Relaxed crystal structures

Sr6Nb2O11 (P1), relaxed in r2SCANh:
{"group": "P1", "cell": {"a": 5.961, "b": 5.933, "c": 19.292, "alpha": 97.98, "beta": 91.17, "gamma": 119.96}, "sites": [["Sr", "1a", 0, 0, 0], ["Sr", "1a", 0.0398, 0.9163, 0.8108], ["Sr", "1a", 0.0899, 0.1153, 0.1832], ["Sr", "1a", 0.2723, 0.451, 0.5988], ["Sr", "1a", 0.3148, 0.6241, 0.9698], ["Sr", "1a", 0.3546, 0.5856, 0.7813], ["Sr", "1a", 0.4585, 0.8467, 0.3109], ["Sr", "1a", 0.6006, 1.077, 0.4997], ["Sr", "1a", 0.6352, 0.164, 0.6829], ["Sr", "1a", 0.7226, 0.3862, 0.0986], ["Sr", "1a", 0.8092, 0.5011, 0.2814], ["Sr", "1a", 0.9066, 0.7325, 0.4703], ["Nb", "1a", 0.263, 0.2911, 0.3906], ["Nb", "1a", 0.4066, 0.7483, 0.1403], ["Nb", "1a", 0.6744, 0.3485, 0.8906], ["Nb", "1a", 0.9588, 0.815, 0.6404], ["O", "1a", 0.084, 0.2485, 0.4706], ["O", "1a", 0.1072, 0.9039, 0.3646], ["O", "1a", 0.1228, 0.3366, 0.3099], ["O", "1a", 0.2074, 0.1597, 0.7023], ["O", "1a", 0.2433, 0.8655, 0.5775], ["O", "1a", 0.0616, 0.6179, 0.6977], ["O", "1a", 0.1593, 0.393, 0.0873], ["O", "1a", 0.1309, 0.7201, 0.2015], ["O", "1a", 0.2944, 0.9225, 0.0756], ["O", "1a", 0.3186, 0.2191, 0.919], ["O", "1a", 0.4953, 0.6775, 0.4182], ["O", "1a", 0.5419, 1.0888, 0.81], ["O", "1a", 0.5941, 0.2909, 0.3893], ["O", "1a", 0.6746, 0.7722, 0.0761], ["O", "1a", 0.528, 0.5806, 0.2042], ["O", "1a", 0.6751, 0.6802, 0.8897], ["O", "1a", 0.6549, 0.0987, 0.1975], ["O", "1a", 0.7073, 0.4816, 0.5757], ["O", "1a", 0.8448, 1.0048, 0.5859], ["O", "1a", 0.6848, 0.7633, 0.7035], ["O", "1a", 0.8031, 0.2882, 0.9708], ["O", "1a", 1.0321, 0.5503, 0.8628]]}

Sr3NbO6 (P21/c), relaxed in r2SCANh:
{"group": "P2_1/c", "cell": {"a": 5.875, "b": 6.155, "c": 10.182, "beta": 124.5}, "sites": [["Sr", "2a", 0, 0, 0], ["Sr", "4e", 0.2202, 0.0542, 0.7399], ["Nb", "2d", 0.5, 0, 0.5], ["O", "4e", 0.181, 0.1763, 0.4528], ["O", "4e", 0.2582, 0.736, 0.4288], ["O", "4e", 0.3929, 0.0541, 0.2795]]}

SrNb2O6 (P21/c), relaxed in r2SCANh:
{"group": "P2_1/c", "cell": {"a": 7.71, "b": 5.59, "c": 11.006, "beta": 90.34}, "sites": [["Sr", "4e", 0.2499, 0.0346, 0.0389], ["Nb", "4e", 0.0136, 0.5259, 0.144], ["Nb", "4e", 0.4756, 0.0343, 0.3574], ["O", "4e", 0.0331, 0.7182, 0.9746], ["O", "4e", 0.0477, 0.6381, 0.7123], ["O", "4e", 0.2486, 0.1393, 0.3709], ["O", "4e", 0.2506, 0.0329, 0.6462], ["O", "4e", 0.4497, 0.6429, 0.7131], ["O", "4e", 0.4673, 0.719, 0.9746]]}

Sr2Nb2O7 (Cmc21), relaxed in r2SCANh:
{"group": "Cmc2_1", "cell": {"a": 3.951, "b": 26.84, "c": 5.72}, "sites": [["Sr", "4a", 0, 0.0515, 0], ["Sr", "4a", 0, 0.2079, 0.4349], ["Nb", "4a", 0, 0.3384, 0.4681], ["Nb", "4a", 0, 0.442, 0.9988], ["O", "4a", 0, 0.0485, 0.5258], ["O", "4a", 0, 0.1507, 0.0029], ["O", "4a", 0, 0.2859, 0.6802], ["O", "4a", 0, 0.3003, 0.2067], ["O", "4a", 0, 0.39, 0.7939], ["O", "4a", 0, 0.4072, 0.3017], ["O", "4a", 0, 0.4925, 0.7524]]}

Sr22Nb10O47 (P1), relaxed in r2SCANh:
{"group": "P1", "cell": {"a": 5.977, "b": 5.854, "c": 39.791, "alpha": 87.12, "beta": 91.94, "gamma": 119.07}, "sites": [["Sr", "1a", 0, 0, 0], ["Sr", "1a", -0.0041, 0.0917, 0.8378], ["Sr", "1a", 0.0779, 0.8991, 0.2161], ["Sr", "1a", 0.1236, 0.8579, 0.38], ["Sr", "1a", 0.2101, 0.7278, 0.7611], ["Sr", "1a", 0.2016, 0.7556, 0.5961], ["Sr", "1a", 0.3211, 0.7176, 0.9359], ["Sr", "1a", 0.3252, 0.729, 0.8509], ["Sr", "1a", 0.4603, 0.5917, 0.1407], ["Sr", "1a", 0.4369, 0.5702, 0.2328], ["Sr", "1a", 0.4401, 0.5715, 0.3169], ["Sr", "1a", 0.5848, 0.4492, 0.5213], ["Sr", "1a", 0.5585, 0.4262, 0.614], ["Sr", "1a", 0.56, 0.4319, 0.7004], ["Sr", "1a", 0.6485, 0.3928, 0.8995], ["Sr", "1a", 0.6514, 0.3356, 0.9889], ["Sr", "1a", 0.7747, 0.2737, 0.0827], ["Sr", "1a", 0.7669, 0.2445, 0.28], ["Sr", "1a", 0.7751, 0.1936, 0.3693], ["Sr", "1a", 0.9, 0.131, 0.4631], ["Sr", "1a", 0.878, 1.0517, 0.7473], ["Sr", "1a", 0.8854, 0.0982, 0.6597], ["Nb", "1a", 0.1142, 0.8978, 0.1158], ["Nb", "1a", 0.1045, 0.905, 0.2988], ["Nb", "1a", 0.2384, 0.7549, 0.4961], ["Nb", "1a", 0.2195, 0.7609, 0.6789], ["Nb", "1a", 0.3365, 0.7135, 0.034], ["Nb", "1a", 0.4605, 0.5716, 0.4144], ["Nb", "1a", 0.5998, 0.3325, 0.7984], ["Nb", "1a", 0.8207, 0.2623, 0.1782], ["Nb", "1a", 0.9443, 0.1188, 0.5587], ["Nb", "1a", 0.9874, 0.0525, 0.9189], ["O", "1a", 0.014, 0.8561, 0.706], ["O", "1a", 0.0755, 0.7088, 0.1574], ["O", "1a", 0.0168, 0.5813, 0.3267], ["O", "1a", 0.1597, 0.3198, 0.1863], ["O", "1a", 0.0591, 0.3673, 0.8884], ["O", "1a", 0.1055, 0.4637, 0.4167], ["O", "1a", 0.2489, 1.0767, 0.4938], ["O", "1a", 0.2003, 0.5673, 0.5378], ["O", "1a", 0.2834, 0.1773, 0.5667], ["O", "1a", 0.1596, 0.2077, 0.2678], ["O", "1a", 0.1474, 0.4489, 0.7091], ["O", "1a", 0.3255, 0.8292, 0.0879], ["O", "1a", 0.2043, 0.9696, 0.8887], ["O", "1a", 0.2359, 0.1229, 0.7838], ["O", "1a", 0.2961, 0.2686, 0.9462], ["O", "1a", 0.2742, 1.0543, 0.6465], ["O", "1a", 0.4496, 0.6857, 0.4682], ["O", "1a", 0.3254, 0.8561, 0.9918], ["O", "1a", 0.3228, 0.8311, 0.2673], ["O", "1a", 0.3534, 0.4139, 0.0263], ["O", "1a", 0.4185, 0.1242, 0.3258], ["O", "1a", 0.4499, 0.7165, 0.3723], ["O", "1a", 0.4427, 0.6861, 0.6482], ["O", "1a", 0.6014, 0.2202, 0.1412], ["O", "1a", 0.5019, 0.4208, 0.8371], ["O", "1a", 0.7321, 0.39, 0.2136], ["O", "1a", 0.4769, 0.2724, 0.4063], ["O", "1a", 0.5303, 0.984, 0.7068], ["O", "1a", 0.727, 1.0761, 0.5216], ["O", "1a", 0.5982, 0.9964, 0.7984], ["O", "1a", 0.6835, 0.9064, 0.1899], ["O", "1a", 0.8554, 0.2491, 0.5939], ["O", "1a", 0.6769, 1.0048, 0.0364], ["O", "1a", 0.6847, 0.8497, 0.888], ["O", "1a", 0.7986, 0.7021, 0.0993], ["O", "1a", 0.6913, 0.5575, 0.7597], ["O", "1a", 0.8062, 0.7635, 0.571], ["O", "1a", 0.7786, 0.135, 0.9476], ["O", "1a", 0.8014, 0.862, 0.4169], ["O", "1a", 0.7916, 0.6916, 0.2709], ["O", "1a", 0.9222, 0.5592, 0.4798], ["O", "1a", 0.9048, 0.9909, 0.3287], ["O", "1a", 0.8884, 0.7272, 0.9466], ["O", "1a", 0.9074, 0.5338, 0.6525], ["O", "1a", 0.9816, 0.6063, 0.0363], ["O", "1a", 1.1225, 0.2188, 0.1135], ["O", "1a", 0.9673, 0.4752, 0.8102]]}

Sr4Nb2O9 (P63/m), relaxed in r2SCANh:
{"group": "P6_3/m", "cell": {"a": 5.871, "c": 15.671}, "sites": [["Sr", "2a", 0, 0, 0.25], ["Sr", "2b", 0, 0, 0], ["Sr", "4f", "1/3", "2/3", 0.139], ["Nb", "4f", "1/3", "2/3", 0.6543], ["O", "6h", 0.4486, 0.038, 0.25], ["O", "12i", 0.0831, 0.3506, 0.6033]]}

SrO (Fm-3m), relaxed in r2SCANh:
{"group": "Fm-3m", "cell": {"a": 5.152}, "sites": [["Sr", "4a", 0, 0, 0], ["O", "4b", 0.5, 0.5, 0.5]]}

SrO2 (I4/mmm), relaxed in r2SCANh:
{"group": "I4/mmm", "cell": {"a": 3.532, "c": 6.649}, "sites": [["Sr", "2a", 0, 0, 0], ["O", "4e", 0, 0, 0.389]]}
